Relaxed surfaces of HfIr5Ga2 (P4/mmm)

Miller indices refer to the conventional cell with roughly a = 4.1 Å, c = 7.1 Å. A slab's termination, or an adsorbate's site, needn't be the most stable one. Unless it was free, the lattice is the bulk crystal's, which may come from another functional.

A (112) slab (8 Ga, 4 Hf and 20 Ir atoms), relaxed in RPBE:
32
Lattice="5.794 0 0 0 9.2675 0 0 0 21.9506" pbc="T T F"
Ga 2.897 1.048 7.34
Ga 0 0.998 7.384
Ir 1.473 3.239 7.588
Ir 4.321 3.239 7.588
Ir 2.897 5.581 7.693
Hf 0 5.674 7.66
Ir 1.489 8.055 7.747
Ir 4.305 8.055 7.747
Ir 1.462 1.428 9.765
Ir 4.332 1.428 9.765
Ir 0 3.837 9.829
Ga 0 8.509 9.779
Ga 2.897 8.491 9.827
Hf 2.897 3.842 9.871
Ir 1.429 6.248 9.976
Ir 4.365 6.248 9.976
Ir 1.468 8.876 11.974
Ir 4.326 8.876 11.974
Hf 0 2.015 12.079
Ir 2.897 2.019 12.121
Ga 0 6.633 12.123
Ir 1.435 4.428 12.185
Ir 4.359 4.428 12.185
Ga 2.897 6.615 12.171
Ir 1.408 7.069 14.203
Ir 4.386 7.069 14.203
Hf 2.897 0.182 14.29
Ir 0 0.275 14.257
Ir 1.424 2.618 14.363
Ir 4.37 2.618 14.363
Ga 0 4.809 14.61
Ga 2.897 4.859 14.567

A (112) slab with CO added as an adsorbate (1 C, 8 Ga, 4 Hf, 20 Ir and 1 O atoms), relaxed in RPBE with the first 16 atoms held:
34
Lattice="5.794 0 0 0 9.2675 0 0 0 21.9506" pbc="T T F"
Ga 0 0.998 6.134
Ga 2.897 1.048 6.09
Ir 1.473 3.239 6.338
Ir 4.321 3.239 6.338
Ir 2.897 5.581 6.443
Hf 0 5.674 6.41
Ir 1.489 8.055 6.497
Ir 4.305 8.055 6.497
Ir 1.462 1.428 8.515
Ir 4.332 1.428 8.515
Ga 0 8.509 8.529
Ir 0 3.837 8.579
Hf 2.897 3.842 8.621
Ga 2.897 8.491 8.577
Ir 1.429 6.248 8.726
Ir 4.365 6.248 8.726
Ir 1.451 8.897 10.74
Ir 4.343 8.897 10.74
Hf 0 2.024 10.822
Ir 2.897 2.03 10.857
Ir 1.428 4.433 10.934
Ir 4.366 4.433 10.934
Ga 0 6.65 10.862
Ga 2.897 6.636 10.912
Ir 1.404 7.001 12.945
Ir 4.391 7.001 12.945
Hf 2.897 0.137 13.012
Ir 1.428 2.632 13.092
Ir 4.366 2.632 13.092
Ir 0 0.185 13.239
Ga 0 4.795 13.344
Ga 2.897 4.839 13.285
C 5.793 0.264 15.086
O 5.793 0.295 16.253

A (112) slab with CO added as an adsorbate (1 C, 8 Ga, 4 Hf, 20 Ir and 1 O atoms), relaxed in RPBE with the first 16 atoms held:
34
Lattice="5.794 0 0 0 9.2675 0 0 0 21.9506" pbc="T T F"
Ga 0 0.998 6.134
Ga 2.897 1.048 6.09
Ir 1.473 3.239 6.338
Ir 4.321 3.239 6.338
Ir 2.897 5.581 6.443
Hf 0 5.674 6.41
Ir 1.489 8.055 6.497
Ir 4.305 8.055 6.497
Ir 1.462 1.428 8.515
Ir 4.332 1.428 8.515
Ga 0 8.509 8.529
Ir 0 3.837 8.579
Hf 2.897 3.842 8.621
Ga 2.897 8.491 8.577
Ir 1.429 6.248 8.726
Ir 4.365 6.248 8.726
Ir 1.461 8.868 10.709
Ir 4.333 8.868 10.709
Ir 2.897 2.013 10.845
Hf 0 1.999 10.854
Ir 1.424 4.422 10.944
Ir 4.37 4.422 10.944
Ga 0 6.639 10.869
Ga 2.897 6.602 10.91
Ir 1.415 7.056 12.949
Ir 4.379 7.057 12.949
Hf 2.897 0.16 13.002
Ir 0 0.207 13.072
Ir 1.439 2.651 13.157
Ir 4.355 2.651 13.157
Ga 0 4.857 13.313
Ga 2.897 4.879 13.318
C 5.793 1.683 14.475
O 0 1.774 15.677
